Relaxed point defects in Ca3Si2O7 (P21/c)

Each is one defect in a periodic cell, named by the atoms that it adds and removes. Nearby atoms may have rearranged, and its site needn't be the most stable one. Unless it was free, the lattice is the bulk crystal's, which may come from another functional.

One interstitial Ni atom (Ca24NiO56Si16), loosely relaxed in r2SCAN:
97
Lattice="5.2063 0 -9.1866 7.8582 -8.89 0.0058 -7.8582 -8.89 -0.0058" pbc="T T T"
Ca 7.414 -12.759 -9.157
Ca 7.488 -3.892 -9.127
O 5.369 -14.785 -8.51
O 8.106 -7.739 -8.537
O 5.242 -5.893 -8.539
Si 4.607 -11.417 -8.373
O 0.452 -7.965 -8.393
Si 4.737 -2.614 -8.409
O 4.708 -1.001 -8.351
O 4.438 -9.813 -8.293
Ni 8.038 -9.57 -8.247
O 3.242 -12.101 -7.87
O 1.138 -5.334 -7.869
O 3.331 -3.196 -7.875
O 8.979 -5.286 -7.845
Ca 2.153 -9.691 -7.733
Ca -1.82 -8.232 -7.66
Ca 5.838 -8.168 -7.647
O 0.457 -11.191 -7.528
O 8.301 -11.242 -7.513
Ca 10.446 -9.734 -7.531
O 5.806 -11.964 -7.346
Si 0.744 -6.797 -7.321
Si 8.532 -6.745 -7.336
O 5.891 -3.151 -7.334
Si -0.752 -11.269 -6.458
O 2.005 -7.508 -6.464
O 9.793 -7.516 -6.536
Si 7.034 -11.257 -6.447
O -0.469 -6.78 -6.246
O 7.35 -6.746 -6.237
Ca 5.673 -14.141 -6.106
Ca 1.869 -12.651 -6.123
Ca 1.841 -3.793 -6.15
O -3.402 -7.785 -6.042
Ca 5.649 -5.244 -6.03
O -1.186 -9.815 -5.91
O 6.583 -9.867 -5.779
O 4.553 -7.641 -5.841
O 3.341 -14.302 -5.568
Si 3.151 -15.903 -5.49
O 3.319 -5.362 -5.481
O 7.39 -12.472 -5.442
O -0.435 -12.425 -5.385
Si 3.169 -6.967 -5.398
O 2.591 -1.503 -5.259
O 2.524 -10.328 -5.219
Ca 0.38 -8.362 -4.665
Ca 8.156 -8.377 -4.731
Ca -2.994 -9.423 -4.506
Ca 4.811 -9.44 -4.462
O 2.713 -16.347 -3.985
O 2.658 -7.416 -3.916
O -2.203 -5.373 -3.835
O 5.688 -5.345 -3.761
Si 2.048 -1.925 -3.777
O 1.917 -12.406 -3.667
Si 2.055 -10.798 -3.728
O 1.885 -3.528 -3.702
O 0.67 -10.131 -3.259
O 8.526 -10.128 -3.332
O -1.466 -7.983 -3.313
O 6.404 -7.983 -3.261
Ca -0.45 -3.635 -3.162
Ca 3.377 -14.019 -3.073
Ca -0.438 -12.522 -3.112
O -2.172 -11.017 -2.962
Ca 3.372 -5.097 -3.033
O 5.698 -11.023 -2.902
Si -1.873 -6.523 -2.758
O -4.648 -10.274 -2.718
O 3.242 -10.253 -2.672
Si 5.986 -6.528 -2.707
Si -3.37 -10.974 -1.876
O -0.638 -5.768 -1.907
O -0.622 -14.709 -1.834
Si 4.509 -10.964 -1.797
O -3.082 -6.578 -1.681
O 4.76 -6.576 -1.651
Ca -0.76 -9.561 -1.552
Ca 7.146 -9.571 -1.57
Ca 2.962 -8.041 -1.563
Ca -4.801 -8.076 -1.489
O 1.961 -14.567 -1.342
O -3.76 -12.438 -1.323
O 4.083 -12.438 -1.291
O 1.922 -5.649 -1.329
O 0.635 -7.915 -0.979
O 0.742 -16.849 -0.912
Si 0.597 -15.244 -0.827
O -3.074 -9.794 -0.824
Si 0.538 -6.314 -0.849
O -0.155 -11.888 -0.683
O 4.901 -9.827 -0.723
O -0.029 -3.081 -0.709
Ca -2.238 -13.887 -0.063
Ca -2.256 -4.99 -0.09

One interstitial Ni atom (Ca24NiO56Si16, charge +1, atomic moments summing to 1 μB), loosely relaxed in r2SCAN:
97
Lattice="5.2063 0 -9.1866 7.8582 -8.89 0.0058 -7.8582 -8.89 -0.0058" pbc="T T T"
Ca 7.385 -12.856 -9.138
Ca 7.503 -3.89 -9.127
O 5.411 -14.775 -8.516
Ni 8.301 -9.65 -8.453
O 8.083 -7.782 -8.52
O 5.223 -5.891 -8.543
Si 4.625 -11.421 -8.38
O 0.457 -7.965 -8.385
Si 4.746 -2.627 -8.43
O 4.723 -1.008 -8.407
O 4.491 -9.815 -8.297
O 3.258 -12.097 -7.88
O 1.131 -5.331 -7.855
O 8.983 -5.308 -7.862
O 3.339 -3.177 -7.866
Ca 2.175 -9.69 -7.721
Ca -1.797 -8.245 -7.667
Ca 5.807 -8.111 -7.656
O 8.302 -11.277 -7.528
O 0.475 -11.19 -7.523
Ca 10.629 -9.668 -7.36
O 5.907 -3.143 -7.359
O 5.816 -11.964 -7.334
Si 0.741 -6.798 -7.313
Si 8.512 -6.752 -7.343
Si -0.744 -11.266 -6.465
Si 7.053 -11.269 -6.453
O 2.001 -7.502 -6.456
O 9.744 -7.541 -6.521
O 7.323 -6.736 -6.255
O -0.482 -6.778 -6.246
Ca 5.673 -14.134 -6.104
Ca 1.876 -12.66 -6.14
O -3.481 -7.893 -6.098
Ca 1.855 -3.794 -6.135
O 6.682 -9.782 -5.959
Ca 5.648 -5.211 -6.022
O -1.195 -9.817 -5.916
O 4.542 -7.66 -5.829
O 3.353 -14.341 -5.605
Si 3.134 -15.933 -5.503
O 3.331 -5.358 -5.483
O -0.441 -12.43 -5.395
O 7.377 -12.427 -5.396
Si 3.166 -6.962 -5.393
O 2.565 -10.327 -5.236
O 2.612 -1.525 -5.219
Ca 0.372 -8.34 -4.666
Ca 8.177 -8.305 -4.678
Ca 4.857 -9.466 -4.494
Ca -2.969 -9.432 -4.468
O 2.697 -16.358 -3.996
O 2.638 -7.389 -3.913
Si 2.052 -10.793 -3.76
O -2.219 -5.358 -3.836
O 5.69 -5.348 -3.758
O 1.923 -12.403 -3.699
O 1.859 -3.529 -3.671
Si 2.039 -1.929 -3.743
O 0.662 -10.131 -3.296
O 8.509 -10.115 -3.337
O -1.475 -7.969 -3.317
O 6.389 -7.993 -3.256
Ca 3.362 -14.027 -3.087
Ca -0.431 -12.524 -3.122
Ca -0.466 -3.624 -3.118
O -2.176 -11.025 -2.95
Ca 3.377 -5.075 -3.037
O 5.687 -10.941 -2.766
Si -1.882 -6.51 -2.759
O -4.664 -10.281 -2.678
O 3.217 -10.234 -2.686
Si 5.976 -6.533 -2.705
Si -3.369 -10.978 -1.857
O -0.64 -5.76 -1.915
O -0.63 -14.726 -1.826
Si 4.421 -10.952 -1.753
O -3.086 -6.566 -1.678
Ca -0.759 -9.563 -1.567
Ca 7.155 -9.558 -1.567
Ca 2.915 -7.962 -1.62
O 4.75 -6.579 -1.65
Ca -4.784 -8.078 -1.472
O 1.96 -14.596 -1.376
O -3.75 -12.446 -1.311
O 4.025 -12.444 -1.294
O 1.922 -5.659 -1.32
O 0.626 -7.912 -0.97
O 0.746 -16.862 -0.91
Si 0.525 -6.305 -0.852
Si 0.6 -15.259 -0.837
O -3.052 -9.797 -0.812
O -0.114 -11.891 -0.681
O -0.037 -3.106 -0.728
O 4.611 -9.836 -0.574
Ca -2.231 -13.884 -0.071
Ca -2.275 -4.984 -0.086

One interstitial Ni atom (Ca24NiO56Si16, charge +3, atomic moments summing to 1 μB), loosely relaxed in r2SCAN:
97
Lattice="5.2063 0 -9.1866 7.8582 -8.89 0.0058 -7.8582 -8.89 -0.0058" pbc="T T T"
Ca 7.302 -13.004 -9.175
Ca 7.499 -3.867 -9.125
O 5.185 -5.858 -8.557
O 5.501 -14.763 -8.538
Si 4.759 -2.63 -8.472
O 4.722 -1.005 -8.468
Si 4.602 -11.412 -8.401
O 0.493 -7.941 -8.364
O 8.123 -7.909 -8.443
O 4.488 -9.808 -8.312
Ni 8.185 -9.672 -8.173
O 8.968 -5.355 -7.892
O 3.338 -3.149 -7.909
O 3.266 -12.098 -7.848
O 1.122 -5.312 -7.805
O 8.335 -11.381 -7.71
Ca 2.156 -9.679 -7.708
Ca -1.758 -8.261 -7.681
Ca 5.674 -8.018 -7.689
O 0.482 -11.195 -7.5
O 5.824 -11.931 -7.353
O 5.899 -3.122 -7.373
Ca 10.766 -9.6 -7.291
Si 0.735 -6.784 -7.271
Si 8.492 -6.752 -7.296
Si 7.103 -11.285 -6.573
Si -0.755 -11.263 -6.461
O 7.119 -9.643 -6.546
O 9.713 -7.552 -6.492
O 1.976 -7.49 -6.385
O 7.276 -6.725 -6.26
O -3.517 -7.936 -6.16
O -0.508 -6.773 -6.228
Ca 5.656 -14.134 -6.121
Ca 1.86 -12.658 -6.123
Ca 1.946 -3.805 -6.124
Ca 5.651 -5.149 -5.991
O -1.21 -9.812 -5.92
O 4.533 -7.715 -5.833
O 3.361 -14.357 -5.633
Si 3.144 -15.943 -5.514
O -0.47 -12.432 -5.391
O 7.383 -12.257 -5.379
Si 3.183 -6.983 -5.369
O 3.352 -5.383 -5.448
O 2.543 -10.312 -5.158
O 2.643 -1.577 -5.244
Ca 0.349 -8.387 -4.686
Ca 8.238 -8.183 -4.607
Ca -2.975 -9.42 -4.453
Ca 4.633 -9.334 -4.267
O 2.728 -16.371 -4.006
O 2.777 -7.47 -3.868
O -2.201 -5.303 -3.853
Si 2.025 -1.945 -3.773
O 1.888 -12.424 -3.681
Si 1.984 -10.815 -3.711
O 5.675 -5.364 -3.73
O 1.827 -3.544 -3.68
O 8.471 -10.118 -3.456
O 0.581 -10.164 -3.285
O 6.385 -8.004 -3.257
O -1.478 -7.941 -3.341
Ca 3.368 -14.025 -3.109
Ca -0.482 -12.523 -3.112
Ca -0.497 -3.592 -3.087
O -2.219 -11.012 -2.955
Ca 3.38 -5.064 -3.015
Si -1.868 -6.476 -2.788
O -4.723 -10.297 -2.663
Si 5.964 -6.551 -2.682
O 3.092 -10.247 -2.569
O 5.587 -10.805 -2.526
O -0.609 -5.746 -1.956
Si -3.406 -10.976 -1.855
O -0.635 -14.762 -1.814
O -3.064 -6.534 -1.699
Si 4.268 -10.953 -1.606
Ca 7.279 -9.576 -1.604
Ca -0.805 -9.533 -1.576
Ca 2.884 -7.927 -1.597
O 4.753 -6.623 -1.611
Ca -4.739 -8.073 -1.458
O 1.963 -14.66 -1.45
O -3.751 -12.45 -1.3
O 1.949 -5.686 -1.28
O 3.952 -12.472 -1.232
O 0.786 -16.892 -0.907
Si 0.611 -15.298 -0.862
O 0.628 -7.896 -0.924
Si 0.513 -6.277 -0.856
O -3.081 -9.796 -0.808
O 0.007 -3.095 -0.765
O -0.142 -11.913 -0.686
O 4.257 -9.84 -0.345
Ca -2.228 -13.872 -0.08
Ca -2.299 -4.995 -0.079

One interstitial Na atom (Ca24NaO56Si16, charge +1), loosely relaxed in r2SCAN:
97
Lattice="5.2063 0 -9.1866 7.8582 -8.89 0.0058 -7.8582 -8.89 -0.0058" pbc="T T T"
Ca 7.434 -3.924 -9.115
Ca 7.446 -13.026 -9.007
O 5.477 -14.714 -8.53
O 5.346 -5.956 -8.543
O 0.47 -7.989 -8.354
O 8.244 -8.009 -8.386
Si 4.611 -2.536 -8.361
Si 4.668 -11.367 -8.31
O 4.495 -0.928 -8.288
O 4.517 -9.756 -8.227
O 3.245 -12.041 -7.989
O 9.005 -5.369 -7.895
O 1.211 -5.375 -7.842
O 3.229 -3.18 -7.843
Ca 2.157 -9.7 -7.738
Ca 10.041 -9.733 -7.667
O 0.432 -11.204 -7.565
O 8.141 -11.16 -7.649
Ca -1.849 -8.235 -7.647
Ca 5.93 -8.124 -7.547
Si 0.783 -6.826 -7.285
Si 8.6 -6.828 -7.334
O 5.819 -3.078 -7.342
O 5.704 -11.939 -7.137
Si -0.776 -11.252 -6.489
O 9.878 -7.532 -6.496
Si 7.053 -11.228 -6.435
O 2.035 -7.528 -6.41
Ca 1.865 -12.656 -6.173
O -0.436 -6.768 -6.223
O 7.416 -6.75 -6.231
Ca 1.849 -3.785 -6.117
Ca 5.68 -14.169 -6.038
Ca 5.688 -5.235 -6.032
O -1.185 -9.8 -5.919
O 6.694 -9.76 -5.87
O -3.272 -7.643 -5.944
O 4.604 -7.6 -5.833
Si 3.203 -15.869 -5.455
O 3.339 -14.26 -5.542
O 3.34 -5.346 -5.464
O -0.457 -12.431 -5.439
O 7.465 -12.396 -5.411
Si 3.211 -6.953 -5.373
O 2.415 -1.453 -5.272
O 2.525 -10.324 -5.227
Ca 0.375 -8.364 -4.665
Ca 8.253 -8.345 -4.649
Ca -3.019 -9.417 -4.531
Ca 4.841 -9.436 -4.51
O 2.749 -16.334 -3.96
O 2.765 -7.412 -3.876
Si 2.013 -10.81 -3.758
O -2.15 -5.337 -3.771
O 5.735 -5.312 -3.772
Si 1.999 -1.908 -3.759
O 1.9 -12.421 -3.716
O 1.885 -3.515 -3.661
O 0.609 -10.17 -3.294
O -1.473 -7.994 -3.306
O 6.421 -7.959 -3.251
Ca -0.424 -12.497 -3.176
O 8.486 -10.136 -3.24
Ca 3.396 -13.999 -3.064
Ca -0.454 -3.617 -3.125
Ca 3.409 -5.05 -3.047
O -2.172 -11.028 -2.928
O 5.625 -11.015 -2.929
O -4.64 -10.251 -2.761
Si -1.839 -6.529 -2.732
Si 6.052 -6.485 -2.719
O 3.127 -10.266 -2.63
O -0.551 -14.664 -1.854
Si -3.401 -10.964 -1.873
O -0.536 -5.873 -1.9
Si 4.436 -10.986 -1.834
Ca -0.824 -9.524 -1.574
O -3.028 -6.571 -1.637
O 4.853 -6.5 -1.632
Ca 7.069 -9.551 -1.532
Ca -4.779 -8.06 -1.465
Ca 3.155 -7.904 -1.546
O 2.031 -14.669 -1.363
O -3.81 -12.417 -1.309
O 4.024 -12.438 -1.268
O 2.016 -5.735 -1.307
O 0.702 -16.866 -0.879
O 0.797 -8.035 -0.928
Si 0.631 -15.259 -0.84
O -3.081 -9.778 -0.829
O 4.716 -9.802 -0.772
Si 0.632 -6.418 -0.844
O -0.185 -3.035 -0.671
O 0.171 -11.713 -0.561
Na 2.008 -10.071 -0.295
Ca -2.243 -13.872 -0.064
Ca -2.187 -4.974 -0.081

One interstitial Na atom (Ca24NaO56Si16, charge -1), loosely relaxed in r2SCAN:
97
Lattice="5.2063 0 -9.1866 7.8582 -8.89 0.0058 -7.8582 -8.89 -0.0058" pbc="T T T"
Ca 7.429 -3.898 -9.099
Ca 7.502 -13.013 -9.013
O 5.465 -14.752 -8.521
O 5.323 -5.923 -8.544
Si 4.568 -11.41 -8.356
O 8.233 -7.985 -8.384
Si 4.626 -2.55 -8.363
O 4.531 -9.791 -8.308
O 0.464 -7.992 -8.332
O 4.501 -0.94 -8.294
O 9 -5.349 -7.875
O 3.241 -3.202 -7.868
O 1.215 -5.377 -7.819
O 3.217 -12.013 -7.72
Ca 2.134 -9.721 -7.677
Ca 10.1 -9.696 -7.636
Ca -1.86 -8.231 -7.646
Ca 5.849 -8.101 -7.562
O 0.398 -11.212 -7.532
O 8.296 -11.175 -7.519
O 5.846 -11.964 -7.426
Si 0.769 -6.826 -7.264
Si 8.575 -6.806 -7.331
O 5.801 -3.087 -7.307
Si -0.806 -11.243 -6.452
Si 7.047 -11.244 -6.473
O 2.011 -7.524 -6.377
O 9.81 -7.533 -6.437
O 7.359 -6.736 -6.254
O -0.461 -6.769 -6.214
Ca 5.643 -14.157 -6.06
Ca 1.8 -12.689 -6.094
Ca 1.848 -3.771 -6.117
O -3.316 -7.652 -5.978
Ca 5.672 -5.2 -5.999
O -1.215 -9.784 -5.906
O 6.636 -9.781 -5.931
O 4.565 -7.633 -5.8
O 3.308 -14.276 -5.498
O 3.341 -5.344 -5.459
Si 3.177 -15.882 -5.433
O -0.505 -12.408 -5.382
O 7.352 -12.434 -5.431
Si 3.187 -6.95 -5.345
O 2.32 -10.258 -5.226
O 2.508 -1.457 -5.241
Ca 8.185 -8.305 -4.656
Ca 0.38 -8.399 -4.648
Ca 4.826 -9.491 -4.495
Ca -3.065 -9.409 -4.521
O 2.789 -16.381 -3.932
O 2.723 -7.37 -3.844
O -2.172 -5.359 -3.79
Si 1.989 -1.893 -3.754
O 1.868 -12.419 -3.694
Si 1.972 -10.808 -3.731
O 5.711 -5.32 -3.75
O 1.849 -3.504 -3.678
O 8.448 -10.122 -3.313
O -1.466 -7.997 -3.298
O 0.59 -10.176 -3.195
O 6.364 -7.98 -3.238
Ca 3.377 -13.996 -3.061
Ca -0.482 -12.48 -3.087
Ca -0.486 -3.63 -3.145
O -2.259 -10.989 -2.972
Ca 3.394 -5.029 -3.036
O 5.681 -10.989 -2.861
O 3.206 -10.265 -2.74
O -4.721 -10.243 -2.678
Si -1.847 -6.534 -2.739
Si 6.028 -6.497 -2.696
O -0.543 -14.714 -1.867
Si -3.432 -10.952 -1.857
O -0.56 -5.839 -1.902
Si 4.433 -10.993 -1.823
Ca 3.145 -7.891 -1.553
O -3.036 -6.577 -1.642
O 4.835 -6.47 -1.602
Ca 7.083 -9.556 -1.528
Ca -0.843 -9.526 -1.54
Ca -4.772 -8.066 -1.441
O 2.033 -14.67 -1.338
O 4.079 -12.475 -1.292
O -3.824 -12.411 -1.297
O 1.997 -5.703 -1.303
O 0.732 -16.887 -0.879
O 0.778 -7.998 -0.921
Si 0.63 -15.277 -0.834
O -3.101 -9.792 -0.79
Si 0.612 -6.386 -0.847
O -0.499 -11.968 -0.691
O 4.66 -9.81 -0.74
O -0.113 -3.024 -0.663
Ca -2.198 -13.768 -0.06
Na 2.159 -9.954 -0.07
Ca -2.18 -5.025 -0.064

One interstitial Na atom (Ca24NaO56Si16, atomic moments summing to 0.3 μB), loosely relaxed in r2SCAN:
97
Lattice="5.2063 0 -9.1866 7.8582 -8.89 0.0058 -7.8582 -8.89 -0.0058" pbc="T T T"
Ca 7.43 -3.904 -9.097
Ca 7.49 -12.983 -9.036
O 5.452 -14.76 -8.524
O 5.31 -5.93 -8.542
Si 4.559 -11.414 -8.351
O 8.235 -7.989 -8.376
Si 4.623 -2.547 -8.36
O 4.52 -9.795 -8.295
O 0.465 -7.991 -8.329
O 4.505 -0.936 -8.293
O 8.998 -5.354 -7.876
O 3.238 -3.194 -7.862
O 1.211 -5.374 -7.826
O 3.211 -12.014 -7.708
Ca 2.13 -9.727 -7.682
Ca 10.103 -9.705 -7.638
Ca -1.853 -8.233 -7.643
Ca 5.861 -8.113 -7.563
O 0.392 -11.21 -7.536
O 8.296 -11.164 -7.508
O 5.827 -11.963 -7.404
Si 0.771 -6.821 -7.266
Si 8.575 -6.808 -7.325
O 5.797 -3.087 -7.305
Si -0.807 -11.248 -6.452
Si 7.045 -11.248 -6.474
O 2.017 -7.521 -6.387
O 9.818 -7.529 -6.441
O -0.454 -6.765 -6.21
O 7.366 -6.737 -6.243
Ca 5.648 -14.169 -6.063
Ca 1.789 -12.691 -6.099
Ca 1.837 -3.77 -6.12
O -3.314 -7.65 -5.977
Ca 5.668 -5.205 -5.999
O -1.214 -9.789 -5.903
O 6.62 -9.791 -5.922
O 4.569 -7.623 -5.811
O 3.31 -14.271 -5.498
O 3.337 -5.338 -5.461
Si 3.18 -15.877 -5.433
O -0.504 -12.415 -5.384
O 7.343 -12.432 -5.425
Si 3.19 -6.944 -5.353
O 2.355 -10.27 -5.226
O 2.505 -1.456 -5.239
Ca 0.376 -8.405 -4.656
Ca 8.187 -8.324 -4.659
Ca 4.827 -9.456 -4.486
Ca -3.06 -9.4 -4.517
O 2.772 -16.369 -3.936
O 2.735 -7.369 -3.85
O -2.175 -5.357 -3.785
Si 1.99 -1.897 -3.752
O 1.884 -12.419 -3.705
Si 1.98 -10.808 -3.731
O 5.707 -5.321 -3.745
O 1.85 -3.507 -3.677
O 8.448 -10.126 -3.312
O -1.465 -7.996 -3.298
O 0.593 -10.173 -3.219
O 6.363 -7.975 -3.242
Ca -0.472 -12.472 -3.08
Ca -0.483 -3.629 -3.139
Ca 3.382 -13.998 -3.048
O -2.263 -10.994 -2.982
Ca 3.395 -5.03 -3.03
O 5.673 -10.991 -2.882
O 3.214 -10.257 -2.747
O -4.722 -10.242 -2.677
Si -1.846 -6.534 -2.735
Si 6.025 -6.496 -2.691
O -0.537 -14.72 -1.876
Si -3.43 -10.95 -1.861
O -0.555 -5.843 -1.905
Si 4.435 -10.99 -1.83
O -3.026 -6.584 -1.631
O 4.84 -6.483 -1.589
Ca 7.082 -9.563 -1.533
Ca -0.825 -9.548 -1.544
Ca 3.129 -7.895 -1.548
Ca -4.774 -8.063 -1.439
O 2.034 -14.673 -1.339
O 4.102 -12.476 -1.301
O -3.826 -12.406 -1.295
O 1.998 -5.708 -1.296
O 0.724 -16.889 -0.881
O 0.77 -7.999 -0.914
Si 0.632 -15.278 -0.835
O -3.095 -9.788 -0.797
Si 0.61 -6.387 -0.843
O -0.529 -11.976 -0.684
O 4.676 -9.807 -0.749
O -0.121 -3.022 -0.661
Ca -2.204 -13.753 -0.065
Na 2.175 -9.951 -0.062
Ca -2.188 -5.003 -0.07

One interstitial Al atom (AlCa24O56Si16, charge +3), loosely relaxed in r2SCAN:
97
Lattice="5.2063 0 -9.1866 7.8582 -8.89 0.0058 -7.8582 -8.89 -0.0058" pbc="T T T"
Ca 7.469 -3.902 -9.143
Ca 3.338 -5.925 -8.737
O 5.4 -14.689 -8.648
Al 9.415 -12.45 -8.623
O 5.574 -5.978 -8.481
Si 4.535 -11.329 -8.373
O 0.33 -7.848 -8.417
Si 4.642 -2.628 -8.445
O 4.419 -9.731 -8.26
O 8.385 -7.961 -8.295
O 3.235 -3.509 -8.201
O 4.366 -1.059 -8.204
O 1.128 -5.172 -8.026
O 9.032 -5.31 -7.825
O 3.283 -12.068 -7.72
O 5.972 -11.855 -7.655
Ca 2.069 -9.704 -7.73
Ca -1.892 -8.309 -7.679
O 8.53 -11.354 -7.582
O 0.333 -11.176 -7.585
Ca 10.079 -9.466 -7.559
Ca 6.062 -8.245 -7.638
Si 0.729 -6.677 -7.411
O 5.714 -3.134 -7.285
Si 8.631 -6.754 -7.246
O 2.223 -7.276 -6.891
Si 7.152 -11.31 -6.612
Si -0.853 -11.244 -6.486
O 9.874 -7.438 -6.328
O 7.419 -6.773 -6.182
O -0.281 -6.59 -6.18
Ca 5.688 -14.148 -6.054
Ca 1.815 -12.652 -6.1
O 6.814 -9.841 -6.063
O 4.616 -16.417 -6.023
Ca 5.786 -5.257 -6.033
O -1.254 -9.782 -5.931
O 4.595 -7.686 -5.921
Ca 1.839 -3.828 -5.816
O 3.451 -5.323 -5.667
Si 3.225 -6.93 -5.561
O 7.353 -12.451 -5.505
Si 3.271 -15.803 -5.378
O 3.343 -14.189 -5.38
O -0.475 -12.405 -5.429
O 2.465 -10.474 -5.168
O 2.423 -1.521 -5.225
Ca 8.189 -8.37 -4.658
Ca 4.825 -9.533 -4.618
Ca 0.325 -8.278 -4.623
Ca -3.073 -9.321 -4.504
O 2.526 -7.337 -4.165
O 3.012 -16.388 -3.886
O 5.667 -5.383 -3.785
Si 1.934 -10.788 -3.659
O -2.134 -5.32 -3.7
Si 1.956 -1.919 -3.699
O 1.847 -3.544 -3.592
O 1.809 -12.371 -3.287
O 8.386 -10.187 -3.309
O 0.539 -10.1 -3.288
O 6.327 -8.056 -3.305
O -1.485 -7.936 -3.252
Ca -0.662 -12.466 -3.206
Ca -0.506 -3.641 -3.083
Ca 3.439 -14.016 -3.018
O -2.307 -10.933 -3.024
Ca 3.424 -5.123 -3.043
O 5.516 -11.121 -2.895
Si 6.003 -6.572 -2.744
O -4.773 -10.258 -2.639
O 3.118 -10.136 -2.643
Si -1.822 -6.487 -2.632
O -0.54 -14.783 -1.963
Si -3.442 -10.945 -1.872
Si 4.348 -10.881 -1.829
O -0.52 -5.856 -1.771
Ca -0.845 -9.497 -1.573
O 4.834 -6.579 -1.627
Ca 7.045 -9.609 -1.549
Ca -4.774 -8.075 -1.502
O -2.974 -6.544 -1.487
O 1.992 -14.779 -1.425
Ca 3.134 -8.037 -1.372
O -3.762 -12.428 -1.324
O 2.102 -5.761 -1.325
O 3.792 -12.282 -1.117
O 0.657 -16.974 -0.863
Si 0.587 -15.375 -0.889
O 0.803 -8.027 -0.902
O -0.5 -11.807 -0.752
O -3.115 -9.78 -0.802
Si 0.736 -6.416 -0.838
O 4.755 -9.858 -0.672
O 0.038 -2.927 -0.721
Ca 1.513 -12.757 -0.627
Ca -2.214 -13.814 -0.087

One interstitial Al atom (AlCa24O56Si16, charge +1), loosely relaxed in r2SCAN:
97
Lattice="5.2063 0 -9.1866 7.8582 -8.89 0.0058 -7.8582 -8.89 -0.0058" pbc="T T T"
Ca 7.506 -3.89 -9.106
Al 8.077 -9.932 -8.86
O 5.474 -14.784 -8.537
O 5.158 -5.829 -8.51
O 8.303 -8.115 -8.403
O 0.441 -7.923 -8.389
Si 4.725 -2.622 -8.434
O 4.66 -1.003 -8.406
Si 4.622 -11.454 -8.337
O 4.407 -9.859 -8.256
O 9.013 -5.457 -7.898
O 3.315 -3.195 -7.904
O 1.039 -5.268 -7.84
O 3.348 -12.198 -7.7
Ca 2.131 -9.682 -7.681
Ca -1.807 -8.265 -7.675
Ca 5.75 -8.163 -7.664
O 0.471 -11.244 -7.513
O 5.96 -11.921 -7.418
O 8.457 -10.845 -7.302
Ca 10.576 -9.622 -7.319
Si 8.535 -6.884 -7.343
Si 0.689 -6.755 -7.307
O 5.875 -3.129 -7.343
Si -0.756 -11.286 -6.454
O 1.974 -7.438 -6.469
Si 7.081 -11.164 -6.424
O 7.245 -6.802 -6.379
O 9.672 -7.575 -6.318
O -3.53 -7.952 -6.179
O -0.525 -6.782 -6.232
Ca 5.682 -14.081 -6.134
Ca 1.84 -12.741 -6.125
Ca 1.877 -3.746 -6.13
Ca 5.623 -5.223 -6.041
O -1.178 -9.826 -5.915
O 6.525 -9.767 -5.867
O 4.5 -7.641 -5.83
O 3.363 -14.387 -5.574
Si 3.169 -15.978 -5.451
O 3.32 -5.325 -5.464
O -0.471 -12.461 -5.389
O 7.417 -12.38 -5.439
Si 3.133 -6.926 -5.394
O 2.438 -10.282 -5.258
O 2.747 -1.571 -5.179
Ca 0.367 -8.386 -4.688
Ca 8.024 -8.32 -4.695
Ca 4.766 -9.436 -4.468
Ca -2.971 -9.408 -4.45
O 2.924 -16.422 -3.913
O 2.593 -7.362 -3.919
O -2.189 -5.362 -3.86
Si 2.024 -10.804 -3.769
O 5.684 -5.382 -3.754
O 1.915 -12.415 -3.724
O 1.848 -3.523 -3.654
Si 2.071 -1.925 -3.736
O 8.531 -10.088 -3.406
O -1.432 -7.964 -3.296
O 0.658 -10.146 -3.243
O 6.319 -8.029 -3.22
Ca 3.385 -14.05 -3.115
Ca -0.472 -12.535 -3.109
Ca -0.462 -3.632 -3.146
Ca 3.379 -5.042 -3.022
O -2.197 -11.017 -2.943
O 3.277 -10.266 -2.787
Si -1.864 -6.503 -2.764
O 5.718 -10.96 -2.734
Si 5.922 -6.561 -2.68
O -4.693 -10.298 -2.605
O -0.646 -5.713 -1.911
O -0.679 -14.788 -1.798
Si -3.366 -10.975 -1.824
Si 4.408 -11.019 -1.792
Ca 2.795 -7.892 -1.66
O -3.065 -6.562 -1.68
Ca 7.208 -9.607 -1.577
O 4.681 -6.585 -1.646
O 1.916 -14.622 -1.47
Ca -0.715 -9.59 -1.507
Ca -4.756 -8.086 -1.485
O 4.015 -12.514 -1.345
O -3.734 -12.449 -1.274
O 1.906 -5.661 -1.269
O 0.759 -16.901 -0.916
Si 0.595 -15.303 -0.862
O 0.569 -7.851 -0.888
O -3.046 -9.8 -0.777
Si 0.473 -6.246 -0.807
O -0.317 -12.008 -0.661
O 0.017 -3.062 -0.726
O 4.534 -9.968 -0.526
Ca -2.193 -13.853 -0.067
Ca 2.071 -12.88 -0.061
Ca -2.336 -5.008 -0.071
